Relaxed surfaces of Zr3Se (P42/n)

Miller indices refer to the conventional cell with roughly a = 11.0 Å, c = 5.5 Å. A slab's termination, or an adsorbate's site, needn't be the most stable one. Unless it was free, the lattice is the bulk crystal's, which may come from another functional.

A (110) slab (16 Se and 48 Zr atoms), relaxed in RPBE:
64
Lattice="5.542 0 0 0 15.6063 0 0 0 29.0053" pbc="T T F"
Zr 4.305 3.636 7.743
Zr 1.237 11.44 7.743
Se 0.232 5.965 7.841
Se 5.31 13.769 7.841
Zr 2.977 6.444 7.857
Zr 2.565 14.247 7.857
Zr 0.157 0.916 8.2
Zr 5.385 8.719 8.2
Se 2.908 1.366 8.467
Se 2.634 9.169 8.467
Zr 1.569 3.812 9.144
Zr 3.973 11.615 9.144
Zr 4.428 5.373 10.44
Zr 1.489 7.004 10.363
Zr 1.114 13.176 10.44
Zr 4.053 14.807 10.363
Zr 4.335 2.426 10.737
Zr 1.207 10.23 10.737
Zr 1.467 0.827 10.853
Zr 4.075 8.63 10.853
Zr 1.607 4.051 12.104
Zr 3.935 11.854 12.104
Se 3.009 6.467 12.599
Se 2.533 14.27 12.599
Se 0.197 1.901 13.169
Zr 0.215 6.906 13.202
Se 5.345 9.704 13.169
Zr 5.327 14.709 13.202
Zr 2.944 1.282 13.591
Zr 2.598 9.085 13.591
Zr 4.24 4.149 13.701
Zr 1.302 11.953 13.701
Zr 1.302 3.654 15.304
Zr 4.24 11.457 15.304
Zr 2.598 6.521 15.414
Zr 2.944 14.324 15.414
Zr 5.327 0.897 15.803
Se 5.345 5.902 15.836
Zr 0.215 8.701 15.803
Se 0.197 13.705 15.836
Se 2.533 1.336 16.406
Se 3.009 9.139 16.406
Zr 3.935 3.752 16.901
Zr 1.607 11.555 16.901
Zr 4.075 6.976 18.152
Zr 1.467 14.779 18.152
Zr 1.207 5.377 18.268
Zr 4.335 13.18 18.268
Zr 4.053 0.799 18.642
Zr 1.114 2.43 18.565
Zr 1.489 8.602 18.642
Zr 4.428 10.233 18.565
Zr 3.973 3.991 19.861
Zr 1.569 11.794 19.861
Se 2.634 6.438 20.539
Se 2.908 14.241 20.539
Zr 5.385 6.887 20.805
Zr 0.157 14.69 20.805
Zr 2.565 1.359 21.148
Zr 2.977 9.163 21.148
Se 5.31 1.838 21.164
Se 0.232 9.641 21.164
Zr 1.237 4.167 21.262
Zr 4.305 11.97 21.262

A (110) slab with CO added as an adsorbate (1 C, 1 O, 32 Se and 96 Zr atoms), relaxed in RPBE with the first 64 atoms held:
130
Lattice="11.084 0 0 0 15.6063 0 0 0 29.0053" pbc="T T F"
Zr 4.305 3.636 6.493
Zr 9.847 3.636 6.493
Zr 1.237 11.44 6.493
Zr 6.779 11.44 6.493
Se 0.232 5.965 6.591
Se 5.774 5.965 6.591
Zr 2.977 6.444 6.607
Zr 8.519 6.444 6.607
Se 5.31 13.769 6.591
Se 10.852 13.769 6.591
Zr 2.565 14.247 6.607
Zr 8.107 14.247 6.607
Zr 0.157 0.916 6.95
Zr 5.699 0.916 6.95
Zr 5.385 8.719 6.95
Zr 10.927 8.719 6.95
Se 2.908 1.366 7.217
Se 8.45 1.366 7.217
Se 2.634 9.169 7.217
Se 8.176 9.169 7.217
Zr 1.569 3.812 7.894
Zr 7.111 3.812 7.894
Zr 3.973 11.615 7.894
Zr 9.515 11.615 7.894
Zr 1.489 7.004 9.113
Zr 7.031 7.004 9.113
Zr 4.053 14.807 9.113
Zr 9.595 14.807 9.113
Zr 4.428 5.373 9.19
Zr 9.97 5.373 9.19
Zr 1.114 13.176 9.19
Zr 6.656 13.176 9.19
Zr 4.335 2.426 9.487
Zr 9.877 2.426 9.487
Zr 1.207 10.23 9.487
Zr 6.749 10.23 9.487
Zr 1.467 0.827 9.603
Zr 7.009 0.827 9.603
Zr 4.075 8.63 9.603
Zr 9.617 8.63 9.603
Zr 1.607 4.051 10.854
Zr 7.149 4.051 10.854
Zr 3.935 11.854 10.854
Zr 9.477 11.854 10.854
Se 3.009 6.467 11.349
Se 8.551 6.467 11.349
Se 2.533 14.27 11.349
Se 8.075 14.27 11.349
Se 0.197 1.901 11.919
Se 5.739 1.901 11.919
Se 5.345 9.704 11.919
Se 10.887 9.704 11.919
Zr 0.215 6.906 11.952
Zr 5.757 6.906 11.952
Zr 5.327 14.709 11.952
Zr 10.869 14.709 11.952
Zr 2.944 1.282 12.341
Zr 8.486 1.282 12.341
Zr 2.598 9.085 12.341
Zr 8.14 9.085 12.341
Zr 4.24 4.149 12.451
Zr 9.782 4.149 12.451
Zr 1.302 11.953 12.451
Zr 6.844 11.953 12.451
Zr 1.303 3.656 14.051
Zr 6.846 3.655 14.053
Zr 4.244 11.453 14.058
Zr 9.779 11.458 14.059
Zr 2.591 6.523 14.162
Zr 8.133 6.524 14.16
Zr 2.951 14.316 14.156
Zr 8.483 14.318 14.166
Zr 0.204 8.698 14.55
Zr 5.343 0.891 14.551
Zr 10.872 0.894 14.55
Se 5.341 5.906 14.586
Se 10.879 5.902 14.581
Zr 5.758 8.704 14.556
Se 0.193 13.701 14.573
Se 5.742 13.698 14.592
Se 2.542 1.332 15.153
Se 8.082 1.331 15.163
Se 3.007 9.136 15.157
Se 8.547 9.141 15.169
Zr 9.479 3.747 15.649
Zr 3.937 3.752 15.643
Zr 1.617 11.558 15.637
Zr 7.157 11.558 15.696
Zr 4.06 6.982 16.9
Zr 9.596 6.977 16.896
Zr 1.48 14.765 16.86
Zr 7.028 14.767 16.918
Zr 1.193 5.37 17.008
Zr 6.734 5.372 17.019
Zr 4.373 13.148 17.049
Zr 9.888 13.179 17.031
Zr 1.109 2.433 17.304
Zr 6.671 2.425 17.324
Zr 4.386 10.229 17.349
Zr 4.065 0.788 17.381
Zr 9.61 0.784 17.404
Zr 1.447 8.601 17.368
Zr 7.001 8.603 17.399
Zr 9.931 10.249 17.361
Zr 3.983 3.988 18.605
Zr 9.5 3.985 18.603
Zr 1.557 11.795 18.632
Zr 7.1 11.8 18.646
Se 2.996 14.366 19.147
Se 2.635 6.406 19.284
Se 8.17 6.426 19.287
Se 8.499 14.26 19.334
Zr 10.915 6.859 19.544
Zr 5.388 6.887 19.56
Zr 0.242 14.693 19.623
Zr 5.74 14.687 19.591
Zr 2.561 1.387 19.891
Zr 8.112 1.369 19.912
Se 5.322 1.831 19.91
Se 10.85 1.849 19.914
Zr 2.922 9.077 19.876
Zr 8.452 9.118 19.924
Se 0.171 9.586 19.942
Zr 1.228 4.164 20.011
Zr 6.774 4.171 20.023
Se 5.702 9.66 19.957
Zr 4.134 11.957 20.216
Zr 9.878 12.006 20.189
C 0.832 12.689 20.637
O 2.077 12.181 20.89

A (110) slab with CO added as an adsorbate (1 C, 1 O, 32 Se and 96 Zr atoms), relaxed in RPBE with the first 64 atoms held:
130
Lattice="11.084 0 0 0 15.6063 0 0 0 29.0053" pbc="T T F"
Zr 4.305 3.636 6.493
Zr 9.847 3.636 6.493
Zr 1.237 11.44 6.493
Zr 6.779 11.44 6.493
Se 0.232 5.965 6.591
Se 5.774 5.965 6.591
Zr 2.977 6.444 6.607
Zr 8.519 6.444 6.607
Se 5.31 13.769 6.591
Se 10.852 13.769 6.591
Zr 2.565 14.247 6.607
Zr 8.107 14.247 6.607
Zr 0.157 0.916 6.95
Zr 5.699 0.916 6.95
Zr 5.385 8.719 6.95
Zr 10.927 8.719 6.95
Se 2.908 1.366 7.217
Se 8.45 1.366 7.217
Se 2.634 9.169 7.217
Se 8.176 9.169 7.217
Zr 1.569 3.812 7.894
Zr 7.111 3.812 7.894
Zr 3.973 11.615 7.894
Zr 9.515 11.615 7.894
Zr 1.489 7.004 9.113
Zr 7.031 7.004 9.113
Zr 4.053 14.807 9.113
Zr 9.595 14.807 9.113
Zr 4.428 5.373 9.19
Zr 9.97 5.373 9.19
Zr 1.114 13.176 9.19
Zr 6.656 13.176 9.19
Zr 4.335 2.426 9.487
Zr 9.877 2.426 9.487
Zr 1.207 10.23 9.487
Zr 6.749 10.23 9.487
Zr 1.467 0.827 9.603
Zr 7.009 0.827 9.603
Zr 4.075 8.63 9.603
Zr 9.617 8.63 9.603
Zr 1.607 4.051 10.854
Zr 7.149 4.051 10.854
Zr 3.935 11.854 10.854
Zr 9.477 11.854 10.854
Se 3.009 6.467 11.349
Se 8.551 6.467 11.349
Se 2.533 14.27 11.349
Se 8.075 14.27 11.349
Se 0.197 1.901 11.919
Se 5.739 1.901 11.919
Se 5.345 9.704 11.919
Se 10.887 9.704 11.919
Zr 0.215 6.906 11.952
Zr 5.757 6.906 11.952
Zr 5.327 14.709 11.952
Zr 10.869 14.709 11.952
Zr 2.944 1.282 12.341
Zr 8.486 1.282 12.341
Zr 2.598 9.085 12.341
Zr 8.14 9.085 12.341
Zr 4.24 4.149 12.451
Zr 9.782 4.149 12.451
Zr 1.302 11.953 12.451
Zr 6.844 11.953 12.451
Zr 4.248 11.455 14.049
Zr 1.301 3.655 14.059
Zr 6.843 3.657 14.056
Zr 9.777 11.458 14.056
Zr 2.588 6.519 14.161
Zr 8.129 6.518 14.157
Zr 2.949 14.32 14.161
Zr 8.488 14.323 14.163
Zr 0.2 8.692 14.549
Zr 5.346 0.893 14.554
Zr 10.878 0.897 14.556
Se 5.334 5.907 14.59
Se 10.88 5.902 14.589
Zr 5.748 8.7 14.551
Se 0.193 13.709 14.584
Se 5.75 13.703 14.582
Se 2.544 1.333 15.159
Se 8.087 1.336 15.166
Se 3.002 9.132 15.151
Se 8.537 9.133 15.162
Zr 1.626 11.557 15.602
Zr 3.933 3.755 15.652
Zr 9.477 3.752 15.654
Zr 7.15 11.555 15.686
Zr 4.043 6.992 16.909
Zr 9.589 6.975 16.894
Zr 1.482 14.764 16.906
Zr 7.046 14.77 16.918
Zr 1.198 5.383 17.026
Zr 6.723 5.376 17.022
Zr 4.381 13.164 17.016
Zr 9.884 13.183 17.041
Zr 1.114 2.435 17.309
Zr 6.667 2.428 17.325
Zr 4.368 10.232 17.333
Zr 9.907 10.245 17.344
Zr 4.065 0.798 17.388
Zr 9.618 0.786 17.409
Zr 1.444 8.638 17.387
Zr 6.981 8.601 17.394
Zr 1.589 11.797 18.543
Zr 3.973 4.004 18.617
Zr 9.499 3.973 18.61
Zr 7.096 11.803 18.621
Se 3.052 14.334 19.194
Se 8.156 6.433 19.275
Se 2.623 6.459 19.336
Se 8.529 14.244 19.34
Zr 10.901 6.867 19.547
Zr 5.374 6.909 19.564
Zr 0.282 14.635 19.641
Zr 5.807 14.746 19.572
Zr 2.566 1.371 19.904
Zr 8.121 1.373 19.914
Se 10.863 1.806 19.907
Se 5.32 1.854 19.901
Zr 8.419 9.142 19.929
Se 0.085 9.562 19.93
Zr 1.22 4.154 20.008
Zr 6.775 4.181 20.024
Zr 2.824 9.252 19.977
Se 5.665 9.641 19.983
Zr 9.892 11.975 20.109
Zr 4.243 11.998 20.21
C 2.225 11.825 20.727
O 0.956 12.446 20.657

A (001) slab (16 Se and 48 Zr atoms), relaxed in r2SCAN:
64
Lattice="10.9508 0 0 0 10.9508 0 0 0 26.4366" pbc="T T F"
Se 6.002 7.829 7.501
Se 10.424 8.597 7.501
Zr 8.436 6.71 8.144
Zr 7.99 9.716 8.144
Zr 4.781 5.848 8.906
Zr 0.694 10.578 8.906
Zr 1.51 7.4 9.021
Zr 3.965 9.026 9.021
Zr 5.977 0.86 9.18
Zr 10.449 4.616 9.18
Zr 9.204 1.667 9.573
Zr 7.222 3.808 9.573
Se 3.145 0.607 9.914
Se 2.33 4.868 9.914
Zr 6.664 7.894 10.277
Zr 9.762 8.532 10.277
Zr 1.127 2.456 10.695
Zr 4.348 3.02 10.695
Se 8.649 5.954 10.782
Se 7.778 10.472 10.782
Zr 3.644 7.033 11.473
Zr 1.831 9.393 11.473
Zr 0.428 6.184 11.662
Zr 5.047 10.243 11.662
Zr 10.236 0.375 11.946
Zr 6.19 5.1 11.946
Zr 7.026 1.817 12.091
Zr 9.401 3.658 12.091
Zr 3.017 1.207 12.954
Zr 2.459 4.269 12.954
Se 5.923 7.807 12.968
Se 10.503 8.619 12.968
Se 0.448 2.332 13.469
Se 5.028 3.144 13.469
Zr 8.492 6.682 13.483
Zr 7.934 9.744 13.483
Zr 1.55 7.293 14.346
Zr 3.925 9.133 14.346
Zr 4.76 5.851 14.49
Zr 0.715 10.576 14.49
Zr 5.904 0.708 14.774
Zr 10.522 4.767 14.774
Zr 9.12 1.557 14.964
Zr 7.306 3.918 14.964
Se 3.173 0.478 15.654
Se 2.302 4.997 15.654
Zr 6.602 7.931 15.742
Zr 9.824 8.495 15.742
Zr 1.189 2.419 16.159
Zr 4.287 3.057 16.159
Se 8.621 6.083 16.522
Se 7.805 10.343 16.522
Zr 3.729 7.143 16.863
Zr 1.747 9.283 16.863
Zr 0.502 6.335 17.256
Zr 4.973 10.091 17.256
Zr 6.986 1.925 17.416
Zr 9.441 3.551 17.416
Zr 10.257 0.373 17.53
Zr 6.169 5.102 17.53
Zr 2.961 1.234 18.293
Zr 2.515 4.241 18.293
Se 0.527 2.354 18.936
Se 4.948 3.121 18.936

A (231) slab (32 Se and 96 Zr atoms), relaxed in r2SCAN:
128
Lattice="15.5197 0 0 -3.8305 15.9813 0 0 0 26.3768" pbc="T T F"
Zr 1.124 13.397 7.799
Se 3.585 14.513 8.291
Se 3.624 9.128 8.4
Zr -1.469 11.632 8.413
Se 0.205 2.844 8.495
Se 11.983 13.519 8.488
Zr 10.266 2.701 8.676
Zr 8.258 10.828 8.761
Zr 7.9 15.869 8.868
Zr 5.642 0.65 9.001
Zr 3.216 11.755 9.088
Zr 2.615 1.766 9.223
Zr 5.007 3.834 9.233
Zr 5.117 6.91 9.191
Zr 10.289 8.239 9.242
Zr 5.969 13.28 9.158
Zr 15.433 0.173 9.281
Zr 8.119 5.481 9.364
Zr -1.917 8.722 9.44
Zr 0.851 9.884 9.35
Zr -1.055 14.662 9.353
Zr 1.997 4.788 9.538
Se 7.573 2.745 9.561
Zr 13.176 2.849 9.637
Zr 11.338 5.516 9.749
Se 7.576 8.217 9.719
Zr 9.427 13.515 9.695
Zr 11.297 10.949 9.803
Se 0.49 7.149 9.888
Zr 8.78 0.228 10.121
Zr 5.574 10.131 10.173
Se 0.55 12.45 10.182
Zr 2.34 14.448 10.899
Se 11.193 1.396 10.995
Zr 2.984 8.204 10.97
Se 7.414 12.034 11.089
Se 4.077 0.297 11.198
Zr 14.044 5.65 11.208
Se 4.003 5.622 11.27
Zr 12.123 13.559 11.257
Zr 0.219 2.779 11.355
Zr 9.588 3.586 11.469
Zr 13.645 0.118 11.589
Zr -1.391 11.025 11.58
Zr 9.029 9.853 11.65
Zr 6.469 4.599 11.842
Zr 12.058 8.295 11.84
Zr 7.083 14.644 11.79
Zr 3.544 2.995 11.863
Zr 9.061 6.724 11.86
Zr 6.56 1.476 11.955
Zr 4.71 12.67 11.956
Zr 1.489 0.294 12.108
Zr 5.936 7.654 12.09
Zr 2.016 11.2 12.085
Zr -0.11 8.49 12.306
Zr 1.427 5.665 12.366
Se 11.5 5.631 12.517
Zr -0.346 13.757 12.484
Se 11.53 10.99 12.59
Zr 12.612 3.077 12.745
Se 4.456 9.937 12.735
Se 4.398 15.272 12.737
Zr 9.467 12.867 12.862
Zr 10.015 1.262 13.515
Se -0.494 4.192 13.642
Zr 6.87 11.053 13.632
Se 11.254 14.838 13.64
Se 7.952 3.139 13.787
Zr 4.308 0.373 13.893
Se 7.982 8.498 13.86
Zr 2.535 8.464 14.011
Zr 4.072 5.639 14.071
Zr 1.946 2.929 14.292
Zr 13.546 6.476 14.287
Zr 2.473 13.835 14.268
Zr 14.772 1.459 14.421
Zr -2.597 12.654 14.421
Zr 7.424 5.834 14.536
Zr 10.421 7.405 14.517
Zr 13.012 9.53 14.535
Zr 0.418 11.135 14.514
Zr 8.569 15.467 14.587
Zr 10.453 4.276 14.727
Zr 5.353 3.104 14.797
Zr 5.837 14.011 14.788
Zr 9.893 10.544 14.907
Zr 3.744 11.35 15.022
Zr 7.359 0.57 15.12
Se -0.04 8.507 15.107
Zr 5.437 8.479 15.169
Se -0.115 13.832 15.179
Se 12.068 2.096 15.287
Zr 0.978 5.925 15.407
Se 8.289 12.733 15.381
Zr -2.208 15.662 15.478
Se 3.413 1.679 16.195
Zr 13.908 3.998 16.204
Zr 10.702 13.902 16.256
Se 3.472 6.981 16.488
Zr 8.185 3.18 16.574
Zr 8.144 8.613 16.628
Zr 10.055 0.614 16.681
Se 11.906 5.912 16.658
Zr 6.306 11.28 16.739
Zr 1.965 9.341 16.839
Se 11.909 11.384 16.815
Zr 5.879 5.407 16.937
Zr 3.111 4.246 17.027
Zr 11.363 8.648 17.012
Zr 1.186 15.448 17.024
Zr 9.193 5.89 17.135
Zr -1.045 10.295 17.144
Zr 4.049 13.956 17.096
Zr 13.513 0.849 17.218
Zr -1.155 7.219 17.186
Zr 1.348 12.363 17.154
Zr 0.747 2.374 17.289
Zr -1.679 13.48 17.376
Zr 7.751 14.242 17.509
Zr 11.224 3.301 17.616
Zr 9.216 11.429 17.701
Se 7.499 0.61 17.889
Se 3.758 11.285 17.882
Zr 5.432 2.497 17.964
Se 0.338 5.001 17.977
Se -3.453 15.597 18.086
Zr 2.838 0.732 18.578
